Relaxed crystal structures

Cs3ReF8 (I4/mmm), relaxed in r2SCAN:
{"group": "I4/mmm", "cell": {"a": 6.338, "c": 12.227}, "sites": [["Cs", "2a", 0, 0, 0], ["Cs", "4d", 0, 0.5, 0.25], ["Re", "2b", 0, 0, 0.5], ["F", "16m", 0.184, 0.184, 0.4047]]}

CsAg2F5 (C2/c), relaxed in r2SCAN:
{"group": "I2/a", "cell": {"a": 7.833, "b": 11.56, "c": 6.59, "beta": 96.6}, "sites": [["Cs", "4e", 0.25, 0.6131, 0], ["Ag", "4a", 0, 0, 0], ["Ag", "4d", 0.25, 0.25, 0.25], ["F", "4e", 0.25, 0.9303, 0], ["F", "8f", 0.1006, 0.1126, 0.312], ["F", "8f", 0.0574, 0.1432, 0.8284]]}

Cs2MnInF6 (P42/mmc), relaxed in r2SCAN:
{"group": "P4_2/mmc", "cell": {"a": 9.108, "c": 8.918}, "sites": [["Cs", "8n", 0.2391, 0.2391, 0.25], ["Mn", "2a", 0, 0, 0], ["Mn", "2d", 0, 0.5, 0.5], ["In", "2c", 0, 0.5, 0], ["In", "2b", 0.5, 0.5, 0], ["F", "2e", 0, 0, 0.25], ["F", "2f", 0.5, 0.5, 0.25], ["F", "4i", 0, 0.5, 0.2815], ["F", "4j", 0.2554, 0, 0], ["F", "4k", 0.2686, 0.5, 0.5], ["F", "4l", 0.218, 0, 0.5], ["F", "4m", 0.2788, 0.5, 0]]}

Cs4Pb2CoMnF12 (C2), relaxed in r2SCAN:
{"group": "C2", "cell": {"a": 22.153, "b": 13.011, "c": 12.981, "beta": 125.87}, "sites": [["Cs", "2a", 0, 0, 0], ["Cs", "2a", 0, 0.4591, 0], ["Cs", "2b", 0, 0.4954, 0.5], ["Cs", "2b", 0, 0.9753, 0.5], ["Cs", "4c", 0.0013, 0.2443, 0.2429], ["Cs", "4c", 0.0062, 0.737, 0.7426], ["Cs", "4c", 0.2458, 0.2382, 0.477], ["Cs", "4c", 0.2455, 0.9677, 0.7392], ["Cs", "4c", 0.2488, 0.7437, 0.9848], ["Cs", "4c", 0.2492, 0.9976, 0.2486], ["Pb", "4c", 0.1229, 0.9841, 0.3696], ["Pb", "4c", 0.1236, 0.7339, 0.1272], ["Pb", "4c", 0.128, 0.4928, 0.8829], ["Pb", "4c", 0.1293, 0.2405, 0.6283], ["Co", "4c", 0.1242, 0.9993, 0.8842], ["Co", "4c", 0.1253, 0.5003, 0.3865], ["Mn", "4c", 0.1238, 0.7325, 0.6215], ["Mn", "4c", 0.1251, 0.2322, 0.122], ["F", "2a", 0, 0.2296, 0], ["F", "2a", 0, 0.6758, 0], ["F", "2b", 0, 0.2611, 0.5], ["F", "2b", 0, 0.7306, 0.5], ["F", "4c", 0.011, 0.9944, 0.7591], ["F", "4c", 0.0157, 0.4934, 0.2663], ["F", "4c", 0.0912, 0.8572, 0.2193], ["F", "4c", 0.112, 0.1165, 0.4802], ["F", "4c", 0.1199, 0.3797, 0.4882], ["F", "4c", 0.121, 0.8452, 0.5018], ["F", "4c", 0.1226, 0.884, 0.9823], ["F", "4c", 0.1237, 0.1168, 0.2356], ["F", "4c", 0.1243, 0.6139, 0.5038], ["F", "4c", 0.1239, 0.8476, 0.7326], ["F", "4c", 0.1249, 0.3453, 0.2341], ["F", "4c", 0.1258, 0.1159, 0.0035], ["F", "4c", 0.1268, 0.3478, 0.0093], ["F", "4c", 0.1271, 0.6183, 0.7405], ["F", "4c", 0.1287, 0.0964, 0.7729], ["F", "4c", 0.1301, 0.6038, 0.2725], ["F", "4c", 0.1343, 0.3694, 0.7618], ["F", "4c", 0.1665, 0.6104, 0.0503], ["F", "4c", 0.2341, 0.4842, 0.4897], ["F", "4c", 0.2393, 0.9878, 0.9989], ["F", "4c", 0.2461, 0.7717, 0.2959], ["F", "4c", 0.2494, 0.7322, 0.7503]]}

CsMn2TeF3 (I-4m2), relaxed in r2SCAN:
{"group": "I-4m2", "cell": {"a": 4.447, "c": 14.543}, "sites": [["Cs", "2d", 0, 0.5, 0.75], ["Mn", "4f", 0, 0.5, 0.1062], ["Te", "2a", 0, 0, 0], ["F", "2c", 0, 0.5, 0.25], ["F", "4e", 0, 0, 0.3755]]}

Cs2ZnMn2TeF6 (C2221), relaxed in r2SCAN:
{"group": "C222_1", "cell": {"a": 22.689, "b": 6.25, "c": 6.238}, "sites": [["Cs", "4a", 0.8429, 0, 0], ["Cs", "4a", 0.6557, 0, 0], ["Mn", "4a", 0.0674, 0, 0], ["Mn", "4a", 0.2524, 0, 0], ["Zn", "4a", 0.438, 0, 0], ["Te", "4b", 0, 0.2624, 0.25], ["F", "4a", 0.1602, 0, 0], ["F", "4a", 0.3482, 0, 0], ["F", "8c", 0.0756, 0.2324, 0.7584], ["F", "8c", 0.2487, 0.2505, 0.2507]]}

Cs2Mn2InAsF6 (C2221), relaxed in r2SCANh:
{"group": "C222_1", "cell": {"a": 6.25, "b": 22.197, "c": 6.266}, "sites": [["Cs", "4b", 0, 0.1554, 0.25], ["Cs", "4b", 0, 0.3449, 0.25], ["Mn", "4b", 0, 0.5635, 0.25], ["Mn", "4b", 0, 0.752, 0.25], ["In", "4b", 0, 0.9511, 0.25], ["As", "4a", 0.7299, 0, 0], ["F", "4b", 0, 0.6576, 0.25], ["F", "4b", 0, 0.8485, 0.25], ["F", "8c", 0.2473, 0.428, 0.5047], ["F", "8c", 0.2497, 0.249, 0.5004]]}

Cs2MnInCrAsF6 (P21), relaxed in r2SCANh:
{"group": "P2_1", "cell": {"a": 6.32, "b": 6.375, "c": 11.267, "beta": 104.92}, "sites": [["Cs", "2a", 0.1541, 0, 0.3111], ["Cs", "2a", 0.3262, 0.0227, 0.6937], ["Mn", "2a", 0.2527, 0.508, 0.4922], ["In", "2a", 0.0914, 0.4733, 0.082], ["Cr", "2a", 0.4318, 0.5294, 0.873], ["As", "2a", 0.2705, 0.7817, 0.0026], ["F", "2a", 0.0002, 0.7612, 0.5029], ["F", "2a", 0.1609, 0.505, 0.2972], ["F", "2a", 0.2133, 0.3201, 0.8776], ["F", "2a", 0.3396, 0.51, 0.6803], ["F", "2a", 0.3514, 0.2448, 0.1471], ["F", "2a", 0.4985, 0.7582, 0.4989]]}

Cs2Mn2SnGeF6 (C2221), relaxed in r2SCANh:
{"group": "C222_1", "cell": {"a": 6.296, "b": 22.077, "c": 6.321}, "sites": [["Cs", "4b", 0, 0.1555, 0.25], ["Cs", "4b", 0, 0.3445, 0.25], ["Mn", "4b", 0, 0.5651, 0.25], ["Mn", "4b", 0, 0.7529, 0.25], ["Sn", "4b", 0, 0.9539, 0.25], ["Ge", "4a", 0.7193, 0, 0], ["F", "4b", 0, 0.6585, 0.25], ["F", "4b", 0, 0.8497, 0.25], ["F", "8c", 0.2582, 0.4277, 0.4909], ["F", "8c", 0.2494, 0.2491, 0.5008]]}

Cs3Mn3InAsF9 (C222), relaxed in r2SCAN:
{"group": "C222", "cell": {"a": 30.961, "b": 6.227, "c": 6.218}, "sites": [["Cs", "2b", 0, 0.5, 0], ["Cs", "2d", 0, 0, 0.5], ["Cs", "4f", 0.1372, 0, 0.5], ["Cs", "4e", 0.3625, 0, 0], ["Mn", "4e", 0.2041, 0, 0], ["Mn", "4e", 0.0683, 0, 0], ["Mn", "4f", 0.4306, 0, 0.5], ["In", "4f", 0.2858, 0, 0.5], ["As", "4k", 0.25, 0.25, 0.2274], ["F", "2a", 0, 0, 0], ["F", "2c", 0.5, 0, 0.5], ["F", "4e", 0.136, 0, 0], ["F", "4f", 0.3602, 0, 0.5], ["F", "8l", 0.0692, 0.2512, 0.251], ["F", "8l", 0.0684, 0.2512, 0.7491], ["F", "8l", 0.1976, 0.2442, 0.7532]]}

Cs3Mn3GaAsF9 (C222), relaxed in r2SCAN:
{"group": "C222", "cell": {"a": 30.407, "b": 6.141, "c": 6.163}, "sites": [["Cs", "2b", 0, 0.5, 0], ["Cs", "2d", 0, 0, 0.5], ["Cs", "4f", 0.1422, 0, 0.5], ["Cs", "4e", 0.3592, 0, 0], ["Mn", "4e", 0.2091, 0, 0], ["Mn", "4e", 0.0704, 0, 0], ["Mn", "4f", 0.4289, 0, 0.5], ["Ga", "4f", 0.2861, 0, 0.5], ["As", "4k", 0.25, 0.25, 0.2589], ["F", "2a", 0, 0, 0], ["F", "2c", 0.5, 0, 0.5], ["F", "4e", 0.1396, 0, 0], ["F", "4f", 0.3531, 0, 0.5], ["F", "8l", 0.071, 0.252, 0.2524], ["F", "8l", 0.0702, 0.2516, 0.7475], ["F", "8l", 0.2021, 0.2662, 0.7471]]}

Cs3Mn3GaAsF9 (P2), relaxed in r2SCAN:
{"group": "P2", "cell": {"a": 6.177, "b": 6.196, "c": 15.406, "beta": 101.13}, "sites": [["Cs", "1a", 0, 0, 0], ["Cs", "1c", 0.5, 0.5002, 0], ["Cs", "2e", 0.1321, 0.0008, 0.2809], ["Cs", "2e", 0.3633, 0.5025, 0.7161], ["Mn", "2e", 0.0689, 0.4999, 0.1425], ["Mn", "2e", 0.3149, 0.0155, 0.5806], ["Mn", "2e", 0.4327, 0.0004, 0.8592], ["Ga", "2e", 0.1979, 0.5089, 0.4284], ["As", "1b", 0, 0.2496, 0.5], ["As", "1d", 0.5, 0.7308, 0.5], ["F", "1a", 0, 0.5, 0], ["F", "1c", 0.5, 0.0001, 0], ["F", "2e", 0.0257, 0.7354, 0.5957], ["F", "2e", 0.1453, 0.4965, 0.2929], ["F", "2e", 0.1802, 0.2528, 0.8582], ["F", "2e", 0.1808, 0.7475, 0.8596], ["F", "2e", 0.3163, 0.2523, 0.1405], ["F", "2e", 0.3161, 0.7481, 0.1419], ["F", "2e", 0.3643, 0.9987, 0.7203], ["F", "2e", 0.4369, 0.2428, 0.4032]]}

Cs3Mn3InAsF9 (C222), relaxed in HSE06:
{"group": "C222", "cell": {"a": 31.096, "b": 6.264, "c": 6.253}, "sites": [["Cs", "2b", 0, 0.5, 0], ["Cs", "2d", 0, 0, 0.5], ["Cs", "4f", 0.1375, 0, 0.5], ["Cs", "4e", 0.3625, 0, 0], ["Mn", "4e", 0.204, 0, 0], ["Mn", "4e", 0.0684, 0, 0], ["Mn", "4f", 0.4307, 0, 0.5], ["In", "4f", 0.2858, 0, 0.5], ["As", "4k", 0.25, 0.25, 0.231], ["F", "2a", 0, 0, 0], ["F", "2c", 0.5, 0, 0.5], ["F", "4e", 0.136, 0, 0], ["F", "4f", 0.36, 0, 0.5], ["F", "8l", 0.0692, 0.2513, 0.2512], ["F", "8l", 0.0684, 0.2512, 0.7489], ["F", "8l", 0.1973, 0.2456, 0.7541]]}

Cs3Mn3InAsF9 (P-421m), relaxed in r2SCAN:
{"group": "P-42_1m", "cell": {"a": 6.166, "c": 31.519}, "sites": [["Cs", "4d", 0, 0, 0.1597], ["Cs", "4d", 0, 0, 0.2957], ["Cs", "4d", 0, 0, 0.4319], ["Mn", "2c", 0, 0.5, 0.0938], ["Mn", "2c", 0, 0.5, 0.2282], ["Mn", "2c", 0, 0.5, 0.364], ["Mn", "2c", 0, 0.5, 0.5001], ["Mn", "2c", 0, 0.5, 0.6364], ["Mn", "2c", 0, 0.5, 0.7731], ["In", "2a", 0, 0, 0], ["In", "2c", 0, 0.5, 0.9164], ["As", "4e", 0.2375, 0.7375, 0.0477], ["F", "2c", 0, 0.5, 0.1611], ["F", "2c", 0, 0.5, 0.2958], ["F", "2c", 0, 0.5, 0.432], ["F", "2c", 0, 0.5, 0.5682], ["F", "2c", 0, 0.5, 0.7044], ["F", "2c", 0, 0.5, 0.8427], ["F", "4e", 0.2489, 0.7489, 0.772], ["F", "4e", 0.2499, 0.7499, 0.3638], ["F", "4e", 0.25, 0.75, 0.5], ["F", "4e", 0.2501, 0.7501, 0.6362], ["F", "4e", 0.2511, 0.7511, 0.2273], ["F", "4e", 0.2551, 0.7551, 0.9]]}

Cs3Mn3InAsF9 (I-42m), relaxed in r2SCAN:
{"group": "I-42m", "cell": {"a": 6.166, "c": 63.039}, "sites": [["Cs", "8h", 0, 0.5, 0.0798], ["Cs", "8h", 0, 0.5, 0.1478], ["Cs", "8h", 0, 0.5, 0.2159], ["Mn", "4e", 0, 0, 0.0469], ["Mn", "4e", 0, 0, 0.1141], ["Mn", "4e", 0, 0, 0.182], ["Mn", "4e", 0, 0, 0.25], ["Mn", "4e", 0, 0, 0.3182], ["Mn", "4e", 0, 0, 0.3866], ["In", "4e", 0, 0, 0.4582], ["In", "4c", 0, 0.5, 0], ["As", "8i", 0.2372, 0.2372, 0.0238], ["F", "4e", 0, 0, 0.0806], ["F", "4e", 0, 0, 0.1479], ["F", "4e", 0, 0, 0.216], ["F", "4e", 0, 0, 0.2841], ["F", "4e", 0, 0, 0.3522], ["F", "4e", 0, 0, 0.4214], ["F", "8i", 0.2452, 0.2452, 0.95], ["F", "8i", 0.2511, 0.2511, 0.1136], ["F", "8i", 0.251, 0.251, 0.886], ["F", "8i", 0.2499, 0.2499, 0.1819], ["F", "8i", 0.2499, 0.2499, 0.8181], ["F", "8i", 0.25, 0.25, 0.25]]}
